Relaxed structures: Fm-3m Cu(110) on Fm-3m Rb2TeCl6(111)

10 cells of Cu(110) on 2 of Rb2TeCl6(111), with [001] along [10-1]; the film is strained by +0.5% and −1.6% in the plane and +0.4% along its normal. The learned potential PET-MAD placed the film on the substrate, for up to three pairs of terminations. DFT then relaxed up to 6 Å on each side of the interface, with the rest of the substrate held and the rest of the film rigid, and the same atoms of each slab alone.

The interface (Cl48Cu100Rb16Te8), relaxed in r2SCAN+rVV10:
172
Lattice="7.1728 0 0 0 12.4236 0 0 0 50.4" pbc="T T F"
Cl 1.83 1.064 7.484
Cl 5.35 1.055 7.49
Cl 3.591 4.108 7.474
Cl 1.764 7.267 7.49
Cl 5.416 7.276 7.484
Cl 0.005 10.32 7.474
Rb 0.005 4.142 7.755
Rb 3.591 10.354 7.755
Te 0.007 0.001 8.893
Te 3.593 6.212 8.893
Cl 0.004 2.054 10.425
Cl 1.812 5.183 10.424
Cl 5.372 5.184 10.426
Cl 3.59 8.266 10.425
Cl 1.786 11.396 10.426
Cl 5.398 11.395 10.424
Rb 3.587 2.071 10.469
Rb 0.001 8.282 10.469
Rb 0 0 13.369
Cl 1.79 3.108 13.366
Cl 5.383 3.108 13.366
Cl 0 6.208 13.366
Rb 3.586 6.212 13.369
Cl 1.796 9.319 13.366
Cl 5.376 9.319 13.366
Cl 3.586 12.42 13.366
Te 3.586 2.071 14.833
Te 0 8.282 14.833
Cl 1.79 1.033 16.299
Cl 5.383 1.033 16.299
Rb 0 4.141 16.297
Cl 3.586 4.145 16.299
Cl 1.796 7.245 16.299
Cl 5.376 7.245 16.299
Cl 0 10.357 16.299
Rb 3.586 10.353 16.297
Cl 0 2.067 19.223
Rb 3.586 2.071 19.225
Cl 1.796 5.178 19.223
Cl 5.376 5.178 19.223
Rb 0 8.282 19.225
Cl 3.586 8.279 19.223
Cl 1.79 11.39 19.223
Cl 5.383 11.39 19.223
Te 0 4.141 20.689
Te 3.586 10.353 20.689
Rb 0 0 22.154
Cl 3.586 0.004 22.156
Cl 1.796 3.104 22.156
Cl 5.376 3.104 22.156
Cl 0 6.215 22.156
Rb 3.586 6.212 22.154
Cl 1.79 9.316 22.156
Cl 5.383 9.316 22.156
Rb 4.038 10.696 24.939
Rb 0.54 3.481 24.956
Cl 5.927 0.803 25.083
Cl 2.364 6.018 25.081
Cl 0.983 9.89 25.877
Cl 2.131 0.669 26.574
Cl 5.499 4.832 26.728
Cl 5.166 8.249 26.741
Rb 0.921 6.991 27.628
Te 0.889 11.41 27.807
Rb 5.107 1.81 27.989
Te 4.481 6.505 28.244
Cl 0.675 1.017 29.709
Cl 3.24 8.457 29.678
Cl 3.535 4.199 29.861
Cl 0.034 4.423 29.87
Cl 6.943 9.342 29.857
Cl 4.065 11.863 29.908
Cu 0.11 3.058 31.726
Cu 3.687 10.495 31.716
Cu 0.119 0.566 31.804
Cu 3.694 0.573 31.795
Cu 3.697 3.036 31.813
Cu 3.686 5.514 31.776
Cu 0.088 5.559 31.788
Cu 0.08 8.032 31.757
Cu 3.679 8.004 31.802
Cu 0.103 10.507 31.781
Cu 1.91 1.81 33.012
Cu 5.489 1.81 32.996
Cu 1.885 4.291 33.034
Cu 5.49 4.286 33.035
Cu 1.873 6.774 32.99
Cu 5.474 6.773 32.987
Cu 1.904 9.265 33.009
Cu 5.459 9.258 33.02
Cu 1.89 11.733 33.011
Cu 5.499 11.743 33.015
Cu 0.101 0.558 34.241
Cu 3.686 0.564 34.241
Cu 0.105 3.034 34.219
Cu 0.097 5.537 34.249
Cu 3.685 5.537 34.227
Cu 0.101 8.015 34.221
Cu 3.683 8.008 34.241
Cu 0.1 10.498 34.235
Cu 3.689 10.502 34.215
Cu 3.692 3.045 34.253
Cu 1.888 1.8 35.534
Cu 5.485 1.801 35.532
Cu 1.893 4.286 35.528
Cu 5.483 4.287 35.527
Cu 1.896 6.772 35.528
Cu 5.481 6.772 35.53
Cu 1.892 9.255 35.524
Cu 5.483 9.255 35.526
Cu 1.9 11.739 35.53
Cu 5.471 11.739 35.527
Cu 0.1 0.554 36.775
Cu 3.688 0.561 36.779
Cu 0.1 3.044 36.772
Cu 3.687 3.039 36.775
Cu 0.103 5.529 36.777
Cu 3.688 5.529 36.772
Cu 0.101 8.009 36.773
Cu 3.688 8.014 36.775
Cu 0.101 10.5 36.77
Cu 3.686 10.492 36.767
Cu 1.894 1.8 38.055
Cu 5.481 1.8 38.055
Cu 1.894 4.284 38.055
Cu 5.481 4.284 38.055
Cu 1.894 6.769 38.055
Cu 5.481 6.769 38.055
Cu 1.894 9.254 38.055
Cu 5.481 9.254 38.055
Cu 1.894 11.739 38.055
Cu 5.481 11.739 38.055
Cu 0.101 0.558 39.297
Cu 3.687 0.558 39.297
Cu 0.101 3.042 39.297
Cu 3.687 3.042 39.297
Cu 0.101 5.527 39.297
Cu 3.687 5.527 39.297
Cu 0.101 8.012 39.297
Cu 3.687 8.012 39.297
Cu 0.101 10.496 39.297
Cu 3.687 10.496 39.297
Cu 1.894 1.801 40.535
Cu 5.48 1.801 40.535
Cu 1.894 4.286 40.535
Cu 5.48 4.286 40.535
Cu 1.894 6.77 40.535
Cu 5.48 6.77 40.535
Cu 1.894 9.255 40.535
Cu 5.48 9.255 40.535
Cu 1.894 11.74 40.535
Cu 5.48 11.74 40.535
Cu 0.1 0.555 41.834
Cu 3.686 0.555 41.834
Cu 0.1 3.04 41.834
Cu 3.686 3.04 41.834
Cu 0.1 5.525 41.834
Cu 3.686 5.525 41.834
Cu 0.1 8.009 41.834
Cu 3.686 8.009 41.834
Cu 0.1 10.494 41.834
Cu 3.686 10.494 41.834
Cu 1.892 1.796 42.973
Cu 5.479 1.796 42.973
Cu 1.892 4.281 42.973
Cu 5.479 4.281 42.973
Cu 1.892 6.765 42.973
Cu 5.479 6.765 42.973
Cu 1.892 9.25 42.973
Cu 5.479 9.25 42.973
Cu 1.892 11.735 42.973
Cu 5.479 11.735 42.973

The strained slab of Fm-3m Cu(110) alone (Cu100), relaxed in r2SCAN+rVV10:
100
Lattice="7.1728 0 0 0 12.4236 0 0 0 25.6" pbc="T T F"
Cu 0.102 0.551 7.177
Cu 3.686 0.551 7.177
Cu 0.102 3.036 7.176
Cu 3.687 3.036 7.176
Cu 0.101 5.521 7.177
Cu 3.688 5.521 7.176
Cu 0.101 8.006 7.176
Cu 3.688 8.005 7.176
Cu 0.101 10.49 7.177
Cu 3.687 10.49 7.176
Cu 1.894 1.794 8.315
Cu 5.481 1.794 8.313
Cu 1.894 4.279 8.314
Cu 5.481 4.278 8.313
Cu 1.894 6.763 8.313
Cu 5.481 6.763 8.314
Cu 1.894 9.248 8.313
Cu 5.481 9.248 8.314
Cu 1.894 11.733 8.315
Cu 5.481 11.733 8.313
Cu 0.101 0.552 9.623
Cu 3.688 0.552 9.623
Cu 0.101 3.036 9.622
Cu 3.688 3.037 9.622
Cu 0.101 5.521 9.623
Cu 3.687 5.521 9.622
Cu 0.101 8.006 9.622
Cu 3.687 8.006 9.622
Cu 0.101 10.491 9.622
Cu 3.688 10.491 9.622
Cu 1.894 1.794 10.874
Cu 5.481 1.794 10.874
Cu 1.894 4.279 10.874
Cu 5.481 4.279 10.874
Cu 1.894 6.763 10.874
Cu 5.481 6.763 10.874
Cu 1.894 9.248 10.874
Cu 5.481 9.248 10.874
Cu 1.894 11.733 10.874
Cu 5.481 11.733 10.874
Cu 0.101 0.551 12.155
Cu 3.688 0.551 12.155
Cu 0.101 3.036 12.155
Cu 3.688 3.036 12.155
Cu 0.101 5.521 12.155
Cu 3.688 5.521 12.155
Cu 0.101 8.005 12.155
Cu 3.688 8.005 12.155
Cu 0.101 10.49 12.155
Cu 3.688 10.49 12.155
Cu 1.894 1.793 13.425
Cu 5.481 1.793 13.425
Cu 1.894 4.278 13.425
Cu 5.481 4.278 13.425
Cu 1.894 6.763 13.425
Cu 5.481 6.763 13.425
Cu 1.894 9.247 13.425
Cu 5.481 9.247 13.425
Cu 1.894 11.732 13.425
Cu 5.481 11.732 13.425
Cu 0.101 0.551 14.666
Cu 3.688 0.551 14.666
Cu 0.101 3.036 14.666
Cu 3.688 3.036 14.666
Cu 0.101 5.521 14.666
Cu 3.688 5.521 14.666
Cu 0.101 8.005 14.666
Cu 3.688 8.005 14.666
Cu 0.101 10.49 14.666
Cu 3.688 10.49 14.666
Cu 1.894 1.794 15.904
Cu 5.481 1.794 15.904
Cu 1.894 4.279 15.904
Cu 5.481 4.279 15.904
Cu 1.894 6.764 15.904
Cu 5.481 6.764 15.904
Cu 1.894 9.248 15.904
Cu 5.481 9.248 15.904
Cu 1.894 11.733 15.904
Cu 5.481 11.733 15.904
Cu 0.1 0.549 17.203
Cu 3.686 0.549 17.203
Cu 0.1 3.033 17.203
Cu 3.686 3.033 17.203
Cu 0.1 5.518 17.203
Cu 3.686 5.518 17.203
Cu 0.1 8.003 17.203
Cu 3.686 8.003 17.203
Cu 0.1 10.488 17.203
Cu 3.686 10.488 17.203
Cu 1.892 1.79 18.342
Cu 5.479 1.79 18.342
Cu 1.892 4.274 18.342
Cu 5.479 4.274 18.342
Cu 1.892 6.759 18.342
Cu 5.479 6.759 18.342
Cu 1.892 9.244 18.342
Cu 5.479 9.244 18.342
Cu 1.892 11.728 18.342
Cu 5.479 11.728 18.342
